Relaxed structures from a DFT study of interstitial F in amorphous In-Ga oxide (In:Ga = 2:1)

They can include metastable forms and reference structures, such as a clean host or a free molecule. Learned potentials proposed many of the starting structures, and made any amorphous part.

A periodic cell (FGa24In48O108, charge -1), relaxed in r2SCAN:
181
Lattice="13.1454 0 0 0 13.1454 0 0 0 13.1454" pbc="T T T"
Ga 10.785 2.643 0.095
Ga 4.763 2.683 0.057
In 7.692 0.737 0.282
O 11.815 6 0.307
O 3.341 11.652 0.444
O 9.637 8.229 0.513
In 11.88 12.688 0.514
O 4.754 6.583 0.574
O 11.384 10.607 0.68
O 5.936 12.716 0.697
O 9.44 12.688 0.684
O 7.251 5.442 0.799
O 2.341 8.649 0.806
O 9.078 2.262 0.934
O 1.437 5.674 0.903
O 7.221 9.868 0.876
O 0.601 0.861 0.992
O 3.798 1.115 0.955
In 7.7 7.524 1.04
In 9.251 10.594 1.004
O 6.329 2.349 1.062
O 3.546 3.712 1.113
In 12.97 4.49 1.448
In 5.445 10.953 1.625
O 1.028 10.855 1.763
In 2.282 12.931 1.823
In 10.802 6.897 1.856
Ga 12.569 9.852 1.941
O 11.413 2.918 1.959
In 7.8 3.817 1.989
O 12.777 8 2.014
O 4.501 9.322 2.429
F 7.596 0.348 2.541
In 5.315 1.011 2.491
In 9.633 0.926 2.554
O 9.302 5.438 2.623
In 5.211 5.997 2.605
O 11.553 13.114 2.618
Ga 2.801 3.749 2.76
In 2.466 9.554 2.78
In 12.951 1.626 2.882
O 6.831 7.39 2.859
O 0.994 3.403 2.97
O 9.368 11.161 3.018
O 12.125 5.563 3.148
O 4.035 12.385 3.054
O 6.15 4.277 3.246
O 3.368 5.37 3.37
O 9.994 8.084 3.35
O 8.868 2.715 3.609
O 11.96 10.214 3.637
O 1.393 0.399 3.737
O 3.682 2.421 3.736
Ga 0.247 6.883 3.677
O 6.266 11.101 3.725
In 10.517 4.077 3.788
O 1.827 7.914 3.852
Ga 10.911 11.763 4.003
In 5.763 8.831 4.149
In 8.578 6.857 4.327
O 6.031 1.384 4.356
O 1.603 10.646 4.532
O 9.613 0.202 4.625
O 11.959 2.569 4.595
Ga 4.673 11.609 4.625
O 4.788 7.064 4.662
Ga 10.908 8.955 4.718
In 8.137 10.893 4.661
In 5.28 3.393 4.907
O 1.176 5.699 4.878
Ga 2.946 6.462 4.941
O 7.699 8.795 4.973
Ga 0.796 12.215 4.95
O 12.445 7.798 5.095
In 7.928 1.559 5.172
O 4.293 9.927 5.228
In 3.011 1.247 5.332
In 0.349 3.883 5.323
O 12.156 12.484 5.321
O 9.871 5.264 5.432
O 7.238 5.865 5.521
O 10.168 10.59 5.468
In 1.054 9.002 5.713
In 11.098 1.086 5.989
O 4.17 12.695 6.003
O 4.125 5.11 6.111
O 9.948 7.975 6.108
O 1.794 2.769 6.293
O 6.863 3.126 6.286
Ga 5.649 6.31 6.322
O 2.537 7.694 6.43
O 1.603 13.039 6.434
In 11.354 6.481 6.5
O 4.41 2.273 6.643
O 7.393 10.796 6.614
O 9.529 2.402 6.657
In 8.24 4.561 6.836
O 12.326 4.715 6.832
O 7.358 0.569 7.008
O 12.66 9.886 6.996
O 5.795 8.019 7.122
In 8.316 8.948 7.113
In 3.964 9.102 7.137
O 12.327 1.909 7.436
O 2.146 10.38 7.449
In 11 11.123 7.35
Ga 3.072 12.042 7.425
In 3.25 3.902 7.583
Ga 6.019 2.058 7.764
O 10.335 13.06 7.774
In 6.42 12.024 7.897
In 1.016 1.331 7.978
O 6.386 5.459 7.953
Ga 8.888 1.237 8.059
In 11.26 3.53 8.223
O 4.566 11.065 8.166
O 9.52 4.762 8.475
Ga 0.653 10 8.475
O 9.558 10.148 8.482
O 11.262 6.933 8.572
O 8.212 7.57 8.706
O 2.57 0.036 8.831
O 7.576 2.399 8.823
O 2.201 5.338 8.935
O 5.429 0.631 8.999
O 2.128 2.737 9.03
O 4.824 3.266 9.003
Ga 9.561 6.462 9.214
In 6.118 7.635 9.178
O 0.708 8.331 9.227
O 3.895 8.469 9.179
O 10.086 2.03 9.438
Ga 5.859 4.671 9.539
O 12.928 11.246 9.469
O 7.698 12.244 9.593
In 2.422 7.194 9.788
O 12.486 3.991 9.86
Ga 1.168 4.156 9.925
Ga 12.295 7.606 9.943
O 6.363 9.602 9.88
In 3.704 1.651 10.05
Ga 9.035 11.017 10.015
O 0.127 1.019 10.13
In 11.258 0.558 10.245
In 4.356 10.335 10.233
O 5.183 6.234 10.365
In 1.347 12.422 10.459
Ga 6.432 0.224 10.569
In 8.537 2.986 10.626
O 7.273 4.578 10.703
O 11.073 8.729 10.794
O 2.394 10.656 10.791
O 10.522 11.872 10.76
O 9.893 6.412 11.018
O -0.001 6.404 11.056
O 5.308 11.995 11.285
O 7.789 1.148 11.429
In 12.004 10.462 11.394
In 11.57 5.028 11.55
O 2.511 0.659 11.614
O 1.852 3.629 11.556
O 8.811 9.958 11.578
O 5.043 1.415 11.71
Ga 9.507 8.105 11.741
O 10.008 3.683 11.922
O 2.666 6.984 11.853
In 6.75 9.603 11.922
O 4.761 4.132 12.027
O 7.466 7.588 12.069
In 0.73 1.88 12.168
In 6.223 5.677 12.184
O 0.172 11.925 12.235
O 0.207 9.145 12.323
O 4.699 9.349 12.261
O 11.47 1.106 12.361
Ga 4.295 13.009 12.63
In 2.963 5.024 12.73
O 12.567 3.442 12.805
In 1.785 10.416 12.822
In 0.556 7.281 13.071
Ga 3.793 7.986 13.053

A periodic cell (FGa24In48O108, charge -1), relaxed in HSE06:
181
Lattice="13.1454 0 0 0 13.1454 0 0 0 13.1454" pbc="T T T"
Ga 10.777 2.645 0.114
Ga 4.751 2.684 0.065
In 7.668 0.751 0.285
O 11.802 5.98 0.307
O 9.639 8.203 0.516
O 3.314 11.675 0.451
In 11.944 12.682 0.544
O 4.761 6.584 0.582
O 11.36 10.634 0.692
O 5.929 12.707 0.704
O 9.373 12.695 0.705
O 7.271 5.422 0.786
O 2.36 8.653 0.79
O 9.063 2.272 0.941
O 1.415 5.684 0.872
O 7.235 9.881 0.868
O 0.617 0.866 0.994
O 3.806 1.112 0.974
In 7.721 7.486 1.045
In 9.237 10.626 1.023
O 6.315 2.347 1.074
O 3.494 3.686 1.099
In 12.97 4.491 1.439
In 5.484 10.956 1.654
O 1.014 10.834 1.762
In 2.301 12.949 1.834
In 10.801 6.883 1.858
Ga 12.551 9.842 1.923
O 11.415 2.936 1.959
In 7.787 3.816 2.001
O 12.756 7.993 2.007
In 9.612 0.918 2.538
In 5.316 1.012 2.499
O 4.488 9.373 2.468
F 7.574 0.351 2.555
O 9.296 5.442 2.625
In 5.199 6.013 2.616
O 11.543 13.135 2.603
Ga 2.798 3.751 2.765
O 6.82 7.401 2.844
In 2.447 9.543 2.757
In 12.949 1.64 2.878
O 0.99 3.405 2.946
O 9.357 11.156 3.035
O 12.123 5.564 3.138
O 4.052 12.404 3.067
O 6.133 4.292 3.24
O 3.355 5.381 3.355
O 9.988 8.064 3.351
O 8.869 2.72 3.601
O 11.941 10.212 3.619
O 1.387 0.402 3.72
Ga 0.234 6.881 3.68
O 6.271 11.096 3.745
O 3.673 2.44 3.764
In 10.512 4.078 3.779
O 1.805 7.92 3.838
Ga 10.906 11.77 3.996
In 5.75 8.825 4.164
O 6.045 1.415 4.344
In 8.568 6.854 4.321
O 1.601 10.651 4.529
O 9.625 0.226 4.6
O 11.973 2.587 4.591
O 4.777 7.06 4.65
Ga 4.665 11.603 4.628
Ga 10.905 8.953 4.698
In 8.134 10.857 4.667
In 5.295 3.39 4.905
O 1.17 5.695 4.87
Ga 2.934 6.469 4.931
Ga 0.806 12.229 4.945
O 7.682 8.779 4.987
O 12.441 7.802 5.099
In 7.938 1.561 5.165
In 0.35 3.888 5.343
O 4.328 9.934 5.27
O 12.163 12.495 5.291
In 3.018 1.264 5.352
O 9.867 5.269 5.416
O 7.234 5.865 5.511
O 10.17 10.584 5.458
In 1.039 9.017 5.696
In 11.107 1.093 5.971
O 4.156 12.698 5.998
O 4.125 5.109 6.112
O 9.955 7.978 6.098
O 1.8 2.784 6.306
O 6.879 3.121 6.279
Ga 5.645 6.294 6.32
O 2.517 7.719 6.404
O 1.606 13.062 6.427
In 11.341 6.477 6.491
O 4.424 2.282 6.643
O 9.537 2.397 6.641
O 7.428 10.783 6.63
In 8.242 4.566 6.818
O 12.306 4.715 6.824
O 7.347 0.564 6.997
O 12.672 9.924 6.996
O 5.736 7.981 7.136
In 8.364 8.953 7.117
In 3.941 9.099 7.152
In 10.991 11.131 7.323
O 12.333 1.906 7.433
Ga 3.082 12.049 7.433
O 2.154 10.394 7.46
In 3.269 3.898 7.588
O 10.307 13.051 7.678
Ga 6.037 2.049 7.758
O 6.414 5.431 7.935
In 6.434 12.014 7.891
Ga 8.905 1.227 8.03
In 1.017 1.338 7.983
In 11.266 3.52 8.222
O 4.578 11.075 8.179
O 9.537 4.769 8.439
Ga 0.66 10.004 8.475
O 9.586 10.152 8.481
O 11.254 6.954 8.553
O 8.208 7.566 8.68
O 2.553 0.041 8.831
O 7.598 2.373 8.815
O 2.208 5.34 8.936
O 5.435 0.635 9.002
O 2.14 2.732 9.031
O 4.834 3.268 9.004
Ga 9.562 6.46 9.197
In 6.117 7.641 9.166
O 0.7 8.335 9.231
O 3.868 8.475 9.189
O 10.099 1.995 9.432
Ga 5.894 4.662 9.524
O 12.972 11.236 9.502
O 7.688 12.212 9.595
O 12.491 4.013 9.845
In 2.406 7.195 9.784
Ga 1.176 4.151 9.914
Ga 12.28 7.606 9.932
O 6.344 9.577 9.905
In 3.72 1.643 10.045
Ga 9.047 11.01 10.014
O 0.117 1.027 10.18
In 4.36 10.332 10.247
In 11.256 0.59 10.352
O 5.242 6.226 10.353
In 1.357 12.433 10.476
Ga 6.431 0.201 10.562
In 8.54 2.948 10.622
O 7.274 4.526 10.718
O 10.539 11.871 10.736
O 11.089 8.738 10.805
O 2.415 10.68 10.823
O 9.91 6.421 10.995
O 13.117 6.419 11.062
O 5.285 12.011 11.281
O 7.769 1.134 11.433
In 12.022 10.469 11.382
O 2.51 0.683 11.605
O 1.844 3.653 11.553
In 11.573 5.015 11.551
O 8.805 9.931 11.552
O 5.025 1.424 11.724
O 2.679 6.973 11.837
Ga 9.528 8.103 11.75
O 10.03 3.648 11.894
In 6.762 9.553 11.931
O 4.757 4.149 12.058
O 7.476 7.563 12.092
In 0.774 1.901 12.181
In 6.237 5.655 12.182
O 0.174 11.921 12.241
O 4.716 9.339 12.266
O 11.423 1.079 12.428
O 0.192 9.161 12.373
Ga 4.303 13.008 12.644
In 2.957 5.027 12.734
O 12.57 3.42 12.806
In 1.788 10.418 12.832
Ga 3.799 7.973 13.035
In 0.534 7.282 13.06
